Relaxed structures from a DFT study of Mo(CO)6 adsorbed on bare rutile TiO2(110)

They can include metastable forms and reference structures, such as a clean host or a free molecule. Learned potentials proposed many of the starting structures, and made any amorphous part.

A slab (C6H12MoO84Ti36), relaxed in r2SCAN+rVV10 with the first 54 atoms held:
139
Lattice="10.9719 0 0 3.3121 10.4601 0 0 0 31" pbc="T T F"
H 0.693 0.504 5
H 3.074 2.247 5
H 5.455 3.991 5
H 7.835 5.734 5
H 10.216 7.477 5
H 12.597 9.221 5
H 6.201 1.511 5.433
O 2.484 1.582 5.391
O 4.865 3.325 5.391
H 8.581 3.255 5.433
H 10.962 4.998 5.433
O 7.245 5.068 5.391
H 2.371 6.741 5.433
O 9.626 6.812 5.391
H 4.751 8.485 5.433
O 12.007 8.555 5.391
H 7.132 10.228 5.433
O 3.415 10.299 5.391
O 6.676 0.872 6.001
O 9.057 2.615 6.001
O 11.438 4.358 6.001
O 2.846 6.102 6.001
O 5.227 7.845 6.001
O 7.608 9.588 6.001
Ti 0 0 7.27
Ti 5.486 0 7.27
O 9.032 0.152 7.27
O 4.321 1.591 7.27
Ti 2.381 1.743 7.27
Ti 7.867 1.743 7.27
O 11.413 1.895 7.27
O 6.701 3.335 7.27
Ti 4.761 3.487 7.27
Ti 10.247 3.487 7.27
O 2.821 3.639 7.27
O 9.082 5.078 7.27
Ti 1.656 5.23 7.27
Ti 7.142 5.23 7.27
O 5.202 5.382 7.27
O 11.463 6.821 7.27
Ti 4.037 6.973 7.27
Ti 9.523 6.973 7.27
O 7.583 7.125 7.27
O 2.871 8.565 7.27
Ti 6.417 8.717 7.27
Ti 11.903 8.717 7.27
O 9.963 8.869 7.27
O 5.252 10.308 7.27
O 6.676 0.872 8.538
O 9.057 2.615 8.538
O 11.438 4.358 8.538
O 2.846 6.102 8.538
O 5.227 7.845 8.538
O 7.608 9.588 8.538
O 2.402 1.73 9.303
O 4.785 3.478 9.309
O 7.158 5.215 9.309
O 9.543 6.962 9.305
O 11.927 8.708 9.309
O 3.328 10.446 9.309
Ti 1.226 0.834 10.466
Ti 3.613 2.581 10.467
Ti 5.985 4.32 10.483
Ti 8.368 6.064 10.462
O 7.193 7.665 10.547
Ti 10.754 7.812 10.462
O 9.577 9.41 10.547
Ti 13.137 9.556 10.483
O 8.644 0.694 10.554
O 4.741 1.03 10.565
O 11.023 2.436 10.554
O 7.12 2.772 10.565
O 2.433 4.181 10.554
O 9.499 4.516 10.557
O 4.812 5.923 10.554
O 11.882 6.261 10.557
O 3.291 8.004 10.565
O 5.671 9.745 10.565
Ti 6.707 0.84 10.685
Ti 9.087 2.584 10.685
Ti 11.467 4.329 10.68
Ti 2.877 6.071 10.685
Ti 5.258 7.813 10.685
Ti 7.64 9.555 10.68
O 2.394 1.738 11.816
O 7.161 5.227 11.846
O 9.537 6.967 11.845
O 11.913 8.707 11.846
O 4.78 3.482 11.859
O 3.324 10.45 11.859
O 6.703 0.849 12.53
O 9.07 2.604 12.53
O 11.445 4.359 12.523
O 2.863 6.093 12.53
O 5.25 7.82 12.53
O 7.64 9.554 12.523
Ti 2.397 1.733 13.605
Ti 7.159 5.219 13.64
Ti 9.54 6.963 13.638
Ti 11.921 8.706 13.64
Ti 4.777 3.474 13.672
Ti 3.331 10.45 13.672
O 4.304 1.605 13.907
O 11.465 1.857 13.915
O 2.854 3.586 13.915
O 5.255 10.337 13.907
O 9.069 0.096 13.961
Ti 7.884 1.732 14.016
O 6.7 3.366 13.953
Ti 10.263 3.478 14.002
O 9.073 5.107 13.968
Ti 1.672 5.221 14.002
O 5.256 5.338 13.96
O 11.449 6.848 13.968
Ti 4.054 6.962 14.016
O 7.632 7.075 13.976
O 2.853 8.584 13.953
Ti 6.437 8.703 14.002
O 10.008 8.815 13.976
Ti 8.817 10.447 14.002
O 6.677 0.874 15.079
O 9.089 2.592 15.079
O 11.469 4.328 15.073
O 2.87 6.072 15.079
O 5.237 7.853 15.079
O 7.609 9.598 15.073
O 0.288 0.181 16.199
O 4.513 3.276 16.199
C 1.095 0.775 16.764
C 3.703 2.685 16.764
C 3.62 0.064 18.036
Mo 2.398 1.732 18.018
C 1.175 3.401 18.032
O 11.476 4.316 18.101
O 7.603 9.609 18.105
C 1.267 0.907 19.525
C 3.525 2.562 19.525
O 0.665 0.468 20.387
O 4.126 3.005 20.386

A slab (C6H12MoO84Ti36), relaxed in r2SCAN+rVV10 with the first 54 atoms held:
139
Lattice="10.9719 0 0 3.3121 10.4601 0 0 0 31" pbc="T T F"
H 0.693 0.504 5
H 3.074 2.247 5
H 5.455 3.991 5
H 7.835 5.734 5
H 10.216 7.477 5
H 12.597 9.221 5
H 6.201 1.511 5.433
O 2.484 1.582 5.391
O 4.865 3.325 5.391
H 8.581 3.255 5.433
H 10.962 4.998 5.433
O 7.245 5.068 5.391
H 2.371 6.741 5.433
O 9.626 6.812 5.391
H 4.751 8.485 5.433
O 12.007 8.555 5.391
H 7.132 10.228 5.433
O 3.415 10.299 5.391
O 6.676 0.872 6.001
O 9.057 2.615 6.001
O 11.438 4.358 6.001
O 2.846 6.102 6.001
O 5.227 7.845 6.001
O 7.608 9.588 6.001
Ti 0 0 7.27
Ti 5.486 0 7.27
O 9.032 0.152 7.27
O 4.321 1.591 7.27
Ti 2.381 1.743 7.27
Ti 7.867 1.743 7.27
O 11.413 1.895 7.27
O 6.701 3.335 7.27
Ti 4.761 3.487 7.27
Ti 10.247 3.487 7.27
O 2.821 3.639 7.27
O 9.082 5.078 7.27
Ti 1.656 5.23 7.27
Ti 7.142 5.23 7.27
O 5.202 5.382 7.27
O 11.463 6.821 7.27
Ti 4.037 6.973 7.27
Ti 9.523 6.973 7.27
O 7.583 7.125 7.27
O 2.871 8.565 7.27
Ti 6.417 8.717 7.27
Ti 11.903 8.717 7.27
O 9.963 8.869 7.27
O 5.252 10.308 7.27
O 6.676 0.872 8.538
O 9.057 2.615 8.538
O 11.438 4.358 8.538
O 2.846 6.102 8.538
O 5.227 7.845 8.538
O 7.608 9.588 8.538
O 2.404 1.739 9.304
O 4.785 3.482 9.316
O 7.154 5.217 9.316
O 9.535 6.961 9.304
O 11.922 8.711 9.303
O 3.327 10.451 9.303
Ti 1.231 0.842 10.455
Ti 3.619 2.588 10.474
Ti 5.989 4.325 10.501
Ti 8.36 6.06 10.474
Ti 10.745 7.809 10.455
Ti 13.132 9.553 10.469
O 8.641 0.696 10.555
O 4.74 1.033 10.561
O 11.022 2.439 10.552
O 7.12 2.774 10.568
O 2.432 4.183 10.559
O 9.498 4.517 10.56
O 4.811 5.927 10.559
O 11.88 6.263 10.55
O 7.191 7.669 10.559
O 3.288 8.007 10.551
O 9.573 9.412 10.552
O 5.669 9.749 10.55
Ti 6.707 0.842 10.687
Ti 9.086 2.584 10.687
Ti 11.465 4.331 10.682
Ti 2.873 6.073 10.675
Ti 5.256 7.818 10.675
Ti 7.636 9.561 10.682
O 2.388 1.726 11.831
O 9.549 6.971 11.831
O 11.918 8.711 11.842
O 3.326 10.454 11.842
O 4.777 3.475 11.864
O 7.161 5.221 11.864
O 6.695 0.857 12.533
O 9.075 2.6 12.533
O 11.445 4.356 12.525
O 2.854 6.108 12.521
O 5.229 7.847 12.521
O 7.618 9.587 12.525
Ti 2.39 1.738 13.621
Ti 9.537 6.971 13.622
Ti 11.916 8.714 13.637
Ti 3.323 10.456 13.637
Ti 4.766 3.478 13.681
Ti 7.161 5.232 13.681
O 4.288 1.61 13.934
O 2.833 3.588 13.894
O 9.085 5.123 13.935
O 5.24 5.342 13.934
O 7.639 7.108 13.894
O 9.073 0.108 13.972
Ti 7.878 1.74 14.015
O 11.449 1.847 13.964
O 6.684 3.37 13.958
Ti 10.26 3.481 14.012
Ti 1.663 5.228 13.999
O 11.455 6.862 13.965
Ti 4.048 6.971 13.984
O 2.855 8.598 13.971
Ti 6.429 8.718 13.999
O 10.01 8.828 13.964
O 5.227 10.336 13.965
Ti 8.811 10.454 14.011
O 6.677 0.878 15.081
O 9.062 2.625 15.081
O 11.457 4.353 15.076
O 2.881 6.071 15.069
O 5.257 7.811 15.069
O 7.618 9.576 15.076
O 4.437 3.454 16.144
O 7.282 5.54 16.147
C 4.544 4.181 17.031
C 6.556 5.656 17.034
O 3.326 7.953 17.428
C 3.976 7.065 17.709
Mo 5.126 5.494 18.447
C 6.206 4.017 19.37
C 3.533 5.057 19.7
C 6.018 6.879 19.706
O 6.8 3.204 19.905
O 2.643 4.779 20.354
O 6.549 7.642 20.364

A slab (C6H12MoO84Ti36), relaxed in r2SCAN+rVV10 with the first 54 atoms held:
139
Lattice="10.9719 0 0 3.3121 10.4601 0 0 0 31" pbc="T T F"
H 0.693 0.504 5
H 3.074 2.247 5
H 5.455 3.991 5
H 7.835 5.734 5
H 10.216 7.477 5
H 12.597 9.221 5
H 6.201 1.511 5.433
O 2.484 1.582 5.391
O 4.865 3.325 5.391
H 8.581 3.255 5.433
H 10.962 4.998 5.433
O 7.245 5.068 5.391
H 2.371 6.741 5.433
O 9.626 6.812 5.391
H 4.751 8.485 5.433
O 12.007 8.555 5.391
H 7.132 10.228 5.433
O 3.415 10.299 5.391
O 6.676 0.872 6.001
O 9.057 2.615 6.001
O 11.438 4.358 6.001
O 2.846 6.102 6.001
O 5.227 7.845 6.001
O 7.608 9.588 6.001
Ti 0 0 7.27
Ti 5.486 0 7.27
O 9.032 0.152 7.27
O 4.321 1.591 7.27
Ti 2.381 1.743 7.27
Ti 7.867 1.743 7.27
O 11.413 1.895 7.27
O 6.701 3.335 7.27
Ti 4.761 3.487 7.27
Ti 10.247 3.487 7.27
O 2.821 3.639 7.27
O 9.082 5.078 7.27
Ti 1.656 5.23 7.27
Ti 7.142 5.23 7.27
O 5.202 5.382 7.27
O 11.463 6.821 7.27
Ti 4.037 6.973 7.27
Ti 9.523 6.973 7.27
O 7.583 7.125 7.27
O 2.871 8.565 7.27
Ti 6.417 8.717 7.27
Ti 11.903 8.717 7.27
O 9.963 8.869 7.27
O 5.252 10.308 7.27
O 6.676 0.872 8.538
O 9.057 2.615 8.538
O 11.438 4.358 8.538
O 2.846 6.102 8.538
O 5.227 7.845 8.538
O 7.608 9.588 8.538
O 2.411 1.732 9.308
O 4.782 3.47 9.314
O 7.159 5.21 9.306
O 9.548 6.96 9.304
O 11.927 8.701 9.308
O 3.334 10.442 9.304
O 8.646 0.689 10.543
Ti 1.239 0.833 10.455
O 11.027 2.434 10.542
Ti 3.623 2.578 10.489
Ti 5.987 4.309 10.484
Ti 8.372 6.056 10.454
O 7.195 7.665 10.544
Ti 10.756 7.802 10.47
O 9.577 9.408 10.546
Ti 13.139 9.545 10.469
O 4.742 1.026 10.572
O 7.123 2.77 10.569
O 2.435 4.179 10.554
O 9.502 4.514 10.564
O 4.813 5.922 10.553
O 11.882 6.257 10.565
O 3.293 8.001 10.566
O 5.674 9.744 10.564
Ti 6.713 0.832 10.681
Ti 9.094 2.575 10.678
Ti 11.473 4.321 10.683
Ti 2.882 6.064 10.688
Ti 5.263 7.808 10.686
Ti 7.643 9.549 10.685
O 2.385 1.731 11.837
O 7.157 5.235 11.83
O 9.537 6.972 11.842
O 11.919 8.71 11.847
O 3.327 10.452 11.843
O 4.777 3.48 11.866
O 6.712 0.838 12.526
O 9.092 2.576 12.523
O 11.463 4.331 12.527
O 2.866 6.085 12.531
O 5.254 7.825 12.531
O 7.638 9.553 12.53
Ti 2.401 1.723 13.629
Ti 7.166 5.216 13.62
Ti 9.543 6.953 13.637
Ti 11.924 8.701 13.643
Ti 3.333 10.443 13.637
Ti 4.778 3.47 13.695
O 4.302 1.593 13.907
O 6.717 3.365 13.915
O 2.857 3.573 13.942
O 9.083 5.095 13.907
O 5.264 5.334 13.949
O 9.082 0.094 13.979
Ti 7.893 1.727 13.994
O 11.458 1.832 13.973
Ti 10.274 3.469 14.004
Ti 1.678 5.215 14.013
O 11.457 6.844 13.96
Ti 4.06 6.957 14.014
O 7.642 7.067 13.976
O 2.864 8.585 13.963
Ti 6.442 8.697 14.017
O 10.02 8.814 13.976
O 5.242 10.325 13.956
Ti 8.822 10.439 14.008
O 6.68 0.889 15.073
O 9.063 2.618 15.074
O 11.452 4.344 15.076
O 2.877 6.071 15.078
O 5.252 7.824 15.082
O 7.629 9.581 15.079
O 4.832 3.365 16.059
O 8.669 5.532 16.814
C 5.593 3.368 16.927
C 8.053 4.769 17.399
O 8.548 0.888 17.564
C 7.952 1.818 17.835
Mo 6.873 3.473 18.474
C 5.815 5.082 19.182
C 5.66 2.209 19.555
O 5.223 5.971 19.58
O 4.977 1.514 20.146
C 8.166 3.646 20.087
O 8.869 3.754 20.977

A slab (C6H12MoO84Ti36), relaxed in r2SCAN+rVV10 with the first 54 atoms held:
139
Lattice="10.9719 0 0 3.3121 10.4601 0 0 0 31" pbc="T T F"
H 0.693 0.504 5
H 3.074 2.247 5
H 5.455 3.991 5
H 7.835 5.734 5
H 10.216 7.477 5
H 12.597 9.221 5
H 6.201 1.511 5.433
O 2.484 1.582 5.391
O 4.865 3.325 5.391
H 8.581 3.255 5.433
H 10.962 4.998 5.433
O 7.245 5.068 5.391
H 2.371 6.741 5.433
O 9.626 6.812 5.391
H 4.751 8.485 5.433
O 12.007 8.555 5.391
H 7.132 10.228 5.433
O 3.415 10.299 5.391
O 6.676 0.872 6.001
O 9.057 2.615 6.001
O 11.438 4.358 6.001
O 2.846 6.102 6.001
O 5.227 7.845 6.001
O 7.608 9.588 6.001
Ti 0 0 7.27
Ti 5.486 0 7.27
O 9.032 0.152 7.27
O 4.321 1.591 7.27
Ti 2.381 1.743 7.27
Ti 7.867 1.743 7.27
O 11.413 1.895 7.27
O 6.701 3.335 7.27
Ti 4.761 3.487 7.27
Ti 10.247 3.487 7.27
O 2.821 3.639 7.27
O 9.082 5.078 7.27
Ti 1.656 5.23 7.27
Ti 7.142 5.23 7.27
O 5.202 5.382 7.27
O 11.463 6.821 7.27
Ti 4.037 6.973 7.27
Ti 9.523 6.973 7.27
O 7.583 7.125 7.27
O 2.871 8.565 7.27
Ti 6.417 8.717 7.27
Ti 11.903 8.717 7.27
O 9.963 8.869 7.27
O 5.252 10.308 7.27
O 6.676 0.872 8.538
O 9.057 2.615 8.538
O 11.438 4.358 8.538
O 2.846 6.102 8.538
O 5.227 7.845 8.538
O 7.608 9.588 8.538
O 2.375 1.731 9.299
O 4.787 3.496 9.298
O 7.15 5.234 9.321
O 9.522 6.962 9.299
O 11.932 8.73 9.298
O 3.331 10.451 9.324
Ti 3.568 2.592 10.406
Ti 10.751 7.855 10.406
O 4.742 1.028 10.52
O 7.106 2.774 10.531
O 2.426 4.19 10.542
Ti 5.97 4.365 10.506
O 9.504 4.531 10.53
Ti 8.338 6.097 10.506
O 11.883 6.257 10.52
O 9.568 9.419 10.542
O 8.622 0.7 10.552
Ti 1.155 0.84 10.566
Ti 6.679 0.858 10.568
O 11.024 2.459 10.552
Ti 9.059 2.624 10.646
Ti 11.462 4.36 10.569
O 4.803 5.935 10.574
O 7.186 7.68 10.574
O 3.294 8 10.567
Ti 13.152 9.623 10.566
O 5.674 9.742 10.568
Ti 2.86 6.107 10.692
Ti 5.234 7.846 10.701
Ti 7.609 9.584 10.692
O 2.455 1.709 11.82
O 4.76 3.482 11.833
O 9.54 6.982 11.834
O 11.927 8.645 11.82
O 0.003 0.01 11.875
O 7.152 5.229 11.887
O 6.637 0.87 12.484
O 9.027 2.668 12.474
O 11.461 4.402 12.484
O 2.84 6.117 12.55
O 7.606 9.606 12.55
O 5.226 7.858 12.561
Ti 2.42 1.707 13.612
Ti 4.759 3.497 13.623
Ti 9.526 6.987 13.623
Ti 11.938 8.676 13.612
O 8.97 0.092 13.726
O 11.5 1.945 13.728
Ti 7.158 5.221 13.742
Ti 7.749 1.675 13.771
Ti 10.359 3.585 13.773
O 6.691 3.34 13.896
O 2.859 3.594 13.941
O 9.091 5.098 13.897
O 10.006 8.828 13.941
Ti 10.887 0.128 13.968
O 4.327 1.636 13.97
Ti 1.705 5.245 14.019
O 5.235 5.337 13.976
O 11.43 6.838 13.97
Ti 4.045 7.003 14.036
O 7.627 7.088 13.976
O 2.838 8.644 14.045
Ti 6.398 8.727 14.036
O 5.198 10.372 14.045
Ti 8.78 10.426 14.019
O 6.73 0.876 15.012
O 9.212 2.414 14.985
O 11.428 4.317 15.014
O 2.859 6.105 15.098
O 5.239 7.84 15.106
O 7.612 9.586 15.098
O 10.419 0.763 15.805
C 9.681 1.766 16.099
O 7.446 4.823 16.158
C 8.001 4.056 16.843
Mo 8.989 2.696 17.945
C 7.316 1.495 17.989
C 10.642 3.924 18.005
O 6.378 0.849 18.063
O 11.543 4.62 18.084
C 10.057 1.222 18.935
O 10.651 0.402 19.457
C 8.355 3.544 19.692
O 8.008 4.004 20.68
